Relaxed structures from a DFT study of C2H4 adsorbed on bare monoclinic HfO2(-111)

They can include metastable forms and reference structures, such as a clean host or a free molecule. Learned potentials proposed many of the starting structures, and made any amorphous part.

A slab (C2H4Hf36O72), relaxed in r2SCAN+rVV10 with the first 36 atoms held:
114
Lattice="11.8704 0 0 -4.9449 11.0328 0 0 0 30" pbc="T T F"
O 7.925 3.174 5
O 2.319 6.852 5
O -3.286 10.529 5
O 10.59 0.415 5.448
O 4.985 4.093 5.448
O -0.62 7.771 5.448
O 4.385 0.5 5.553
O -1.22 4.177 5.553
O 5.045 7.855 5.553
O 8.164 0.628 5.949
Hf 9.442 2.306 5.904
O 2.559 4.306 5.949
Hf 3.837 5.984 5.904
O -3.046 7.983 5.949
Hf -1.768 9.662 5.904
O 1.771 1.988 6.135
O 8.036 5.665 6.135
O 2.431 9.343 6.135
Hf 3.791 2.556 6.16
Hf -1.815 6.234 6.16
Hf 4.451 9.911 6.16
Hf 6.25 0.095 6.445
Hf 0.579 0.316 6.425
Hf 0.645 3.773 6.445
Hf 6.844 3.994 6.425
Hf 6.91 7.45 6.445
Hf 1.239 7.671 6.425
O 5.826 2.099 6.943
O 0.221 5.776 6.943
O 6.486 9.454 6.943
O -0.571 2.208 7.154
O 5.695 5.886 7.154
O 0.089 9.564 7.154
O 8.513 3.061 7.492
O 2.908 6.738 7.492
O -2.697 10.416 7.492
O 3.736 2.897 8.136
O -1.867 6.569 8.131
O 4.399 10.253 8.129
O 6.634 0.184 8.497
O 1.037 3.858 8.5
O 7.298 7.536 8.494
O 0.227 0.265 8.735
O 6.491 3.942 8.734
O 0.885 7.615 8.735
Hf 5.477 2.031 9.045
Hf -0.114 5.697 9.032
Hf 6.146 9.378 9.031
O 4.212 0.43 9.196
O -1.391 4.109 9.191
O 4.872 7.788 9.186
Hf -0.284 2.243 9.273
Hf 5.978 5.918 9.272
Hf 0.374 9.596 9.269
Hf 8.54 3.539 9.498
Hf 2.934 7.219 9.496
Hf -2.672 10.893 9.5
O 9.646 1.671 9.579
O 4.04 5.352 9.584
O -1.568 9.024 9.573
Hf 8.371 0.079 9.736
Hf -2.837 7.433 9.738
Hf 2.781 3.749 9.764
O 8.026 5.516 10.043
O 2.422 9.198 10.033
O 1.76 1.84 10.054
O 7.225 1.919 10.272
O 1.619 5.591 10.282
O -3.993 9.269 10.276
O -1.09 6.557 10.645
O 5.173 10.235 10.644
O 4.513 2.878 10.668
O -0.26 2.733 11.28
O 6.011 6.423 11.274
O 0.402 10.074 11.276
O 8.831 3.574 11.617
O 3.214 7.265 11.611
O -2.391 10.911 11.608
O 8.031 0.006 11.827
O -3.176 7.36 11.83
O 2.439 3.685 11.866
Hf 1.406 1.783 12.339
Hf 7.605 2.008 12.318
Hf 7.675 5.465 12.331
Hf 2.001 5.697 12.328
Hf 2.069 9.146 12.342
Hf -3.605 9.359 12.327
O 0.213 0.118 12.624
O 6.481 3.797 12.586
Hf -1.145 6.901 12.614
O 0.873 7.476 12.632
Hf 5.121 10.583 12.612
Hf 4.463 3.217 12.689
O 5.698 1.472 12.839
O 0.089 5.159 12.848
O 6.356 8.838 12.849
Hf -1.189 3.478 12.87
Hf 5.068 7.162 12.858
Hf -0.533 10.821 12.861
O 9.467 1.606 13.225
O 3.855 5.333 13.231
O -1.74 8.958 13.227
O 3.253 1.639 13.31
O -2.344 5.364 13.326
O 3.926 9.046 13.325
O 0.328 2.602 13.774
O 6.582 6.27 13.768
O 0.987 9.958 13.772
H 5.709 4.628 15.091
C 5.463 3.612 15.385
H 6.295 2.931 15.537
H 3.367 3.869 15.464
C 4.211 3.197 15.58
H 3.982 2.184 15.885

A slab (C2H4Hf36O72), relaxed in r2SCAN+rVV10 with the first 36 atoms held:
114
Lattice="11.8704 0 0 -4.9449 11.0328 0 0 0 30" pbc="T T F"
O 7.925 3.174 5
O 2.319 6.852 5
O -3.286 10.529 5
O 10.59 0.415 5.448
O 4.985 4.093 5.448
O -0.62 7.771 5.448
O 4.385 0.5 5.553
O -1.22 4.177 5.553
O 5.045 7.855 5.553
O 8.164 0.628 5.949
Hf 9.442 2.306 5.904
O 2.559 4.306 5.949
Hf 3.837 5.984 5.904
O -3.046 7.983 5.949
Hf -1.768 9.662 5.904
O 1.771 1.988 6.135
O 8.036 5.665 6.135
O 2.431 9.343 6.135
Hf 3.791 2.556 6.16
Hf -1.815 6.234 6.16
Hf 4.451 9.911 6.16
Hf 6.25 0.095 6.445
Hf 0.579 0.316 6.425
Hf 0.645 3.773 6.445
Hf 6.844 3.994 6.425
Hf 6.91 7.45 6.445
Hf 1.239 7.671 6.425
O 5.826 2.099 6.943
O 0.221 5.776 6.943
O 6.486 9.454 6.943
O -0.571 2.208 7.154
O 5.695 5.886 7.154
O 0.089 9.564 7.154
O 8.513 3.061 7.492
O 2.908 6.738 7.492
O -2.697 10.416 7.492
O 3.739 2.895 8.129
O -1.87 6.572 8.136
O 4.397 10.243 8.132
O 6.637 0.18 8.495
O 1.027 3.86 8.497
O 7.301 7.535 8.499
O 0.224 0.259 8.734
O 6.492 3.941 8.734
O 0.885 7.619 8.732
Hf 5.487 2.022 9.032
Hf -0.128 5.708 9.044
Hf 6.149 9.375 9.032
O 4.213 0.432 9.192
O -1.392 4.107 9.205
O 4.876 7.785 9.196
Hf -0.287 2.238 9.269
Hf 5.982 5.919 9.274
Hf 0.372 9.594 9.272
Hf 8.538 3.537 9.5
Hf 2.936 7.217 9.497
Hf -2.672 10.896 9.497
O 9.639 1.667 9.569
O 4.042 5.348 9.577
O -1.568 9.03 9.58
Hf 8.372 0.075 9.741
Hf 2.766 3.755 9.735
Hf -2.826 7.427 9.763
O 1.761 1.842 10.032
O 2.419 9.192 10.044
O 8.027 5.516 10.052
O 7.217 1.914 10.277
O 1.622 5.598 10.267
O -3.988 9.268 10.282
O 4.514 2.881 10.644
O 5.176 10.238 10.646
O -1.089 6.566 10.665
O -0.268 2.693 11.28
O 6.004 6.4 11.284
O 0.402 10.087 11.278
O 8.817 3.559 11.614
O 3.224 7.249 11.616
O -2.398 10.942 11.613
O 8.029 0.001 11.832
O 2.424 3.679 11.825
O -3.171 7.356 11.863
Hf 1.404 1.787 12.346
Hf 7.602 2.002 12.328
Hf 7.672 5.459 12.348
Hf 2.001 5.684 12.312
Hf 2.063 9.138 12.344
Hf -3.609 9.37 12.327
Hf 4.459 3.224 12.612
O 6.477 3.791 12.633
O 0.882 7.464 12.617
Hf 5.117 10.575 12.616
O 0.211 0.115 12.65
Hf -1.141 6.889 12.682
O 5.692 1.476 12.842
O 0.085 5.133 12.782
O 6.348 8.83 12.839
Hf -1.2 3.463 12.858
Hf 5.074 7.15 12.87
Hf -0.541 10.835 12.858
O 9.465 1.598 13.228
O 3.858 5.279 13.226
O -1.753 9.001 13.217
O 3.264 1.688 13.327
O -2.348 5.325 13.331
O 3.918 9.039 13.331
O 0.324 2.611 13.775
O 6.589 6.278 13.778
O 0.966 9.945 13.776
H 0.887 6.264 15.383
H -0.288 8.422 15.361
C -0.189 6.319 15.508
C -0.823 7.491 15.508
H -0.706 5.381 15.665
H -1.894 7.547 15.677

A slab (C2H4Hf36O72), relaxed in r2SCAN+rVV10 with the first 36 atoms held:
114
Lattice="11.8704 0 0 -4.9449 11.0328 0 0 0 30" pbc="T T F"
O 7.925 3.174 5
O 2.319 6.852 5
O -3.286 10.529 5
O 10.59 0.415 5.448
O 4.985 4.093 5.448
O -0.62 7.771 5.448
O 4.385 0.5 5.553
O -1.22 4.177 5.553
O 5.045 7.855 5.553
O 8.164 0.628 5.949
Hf 9.442 2.306 5.904
O 2.559 4.306 5.949
Hf 3.837 5.984 5.904
O -3.046 7.983 5.949
Hf -1.768 9.662 5.904
O 1.771 1.988 6.135
O 8.036 5.665 6.135
O 2.431 9.343 6.135
Hf 3.791 2.556 6.16
Hf -1.815 6.234 6.16
Hf 4.451 9.911 6.16
Hf 6.25 0.095 6.445
Hf 0.579 0.316 6.425
Hf 0.645 3.773 6.445
Hf 6.844 3.994 6.425
Hf 6.91 7.45 6.445
Hf 1.239 7.671 6.425
O 5.826 2.099 6.943
O 0.221 5.776 6.943
O 6.486 9.454 6.943
O -0.571 2.208 7.154
O 5.695 5.886 7.154
O 0.089 9.564 7.154
O 8.513 3.061 7.492
O 2.908 6.738 7.492
O -2.697 10.416 7.492
O 3.737 2.893 8.126
O -1.869 6.566 8.132
O 4.395 10.253 8.132
O 6.639 0.181 8.498
O 1.027 3.86 8.494
O 7.298 7.534 8.497
O 0.225 0.261 8.732
O 6.491 3.939 8.734
O 0.887 7.619 8.732
Hf 5.494 2.022 9.035
Hf -0.121 5.699 9.033
Hf 6.143 9.38 9.03
O 4.219 0.427 9.204
O -1.394 4.107 9.209
O 4.874 7.786 9.189
Hf -0.286 2.238 9.27
Hf 5.978 5.917 9.274
Hf 0.375 9.592 9.274
Hf 8.533 3.526 9.508
Hf 2.935 7.221 9.499
Hf -2.67 10.893 9.497
O 9.647 1.67 9.579
O 4.039 5.352 9.581
O -1.57 9.023 9.568
Hf 2.763 3.757 9.731
Hf -2.839 7.432 9.741
Hf 8.366 0.085 9.755
O 1.765 1.837 10.036
O 8.029 5.508 10.049
O 2.425 9.197 10.048
O 7.224 1.92 10.292
O 1.616 5.601 10.275
O -3.99 9.273 10.278
O 4.497 2.885 10.619
O -1.084 6.568 10.645
O 5.172 10.237 10.643
O -0.241 2.727 11.274
O 6.014 6.421 11.278
O 0.389 10.034 11.286
O 8.821 3.561 11.645
O 3.22 7.254 11.621
O -2.38 10.924 11.617
O 8.024 0.009 11.848
O 2.428 3.682 11.825
O -3.175 7.354 11.829
Hf 1.417 1.782 12.347
Hf 7.678 5.459 12.333
Hf 2.008 5.688 12.326
Hf -3.598 9.356 12.328
Hf 7.613 2.01 12.392
Hf 2.073 9.142 12.355
O 0.231 0.109 12.628
Hf 4.453 3.222 12.582
O 6.453 3.803 12.562
Hf -1.138 6.9 12.615
Hf 5.135 10.577 12.609
O 5.665 1.467 12.74
O 0.885 7.47 12.666
O 0.094 5.152 12.823
Hf -1.173 3.472 12.854
Hf 5.081 7.149 12.872
O 6.369 8.822 12.852
Hf -0.535 10.826 12.857
O 9.551 1.563 13.176
O 3.867 5.283 13.221
O -1.738 8.953 13.228
O 3.267 1.685 13.336
O -2.333 5.364 13.327
O 3.933 9.04 13.335
O 0.338 2.605 13.773
O 6.59 6.253 13.776
O 0.995 9.988 13.78
H 7.648 0.869 15.273
C 7.134 1.825 15.301
C 7.786 2.988 15.294
H 8.87 3.009 15.279
H 7.274 3.944 15.347
H 6.055 1.777 15.375
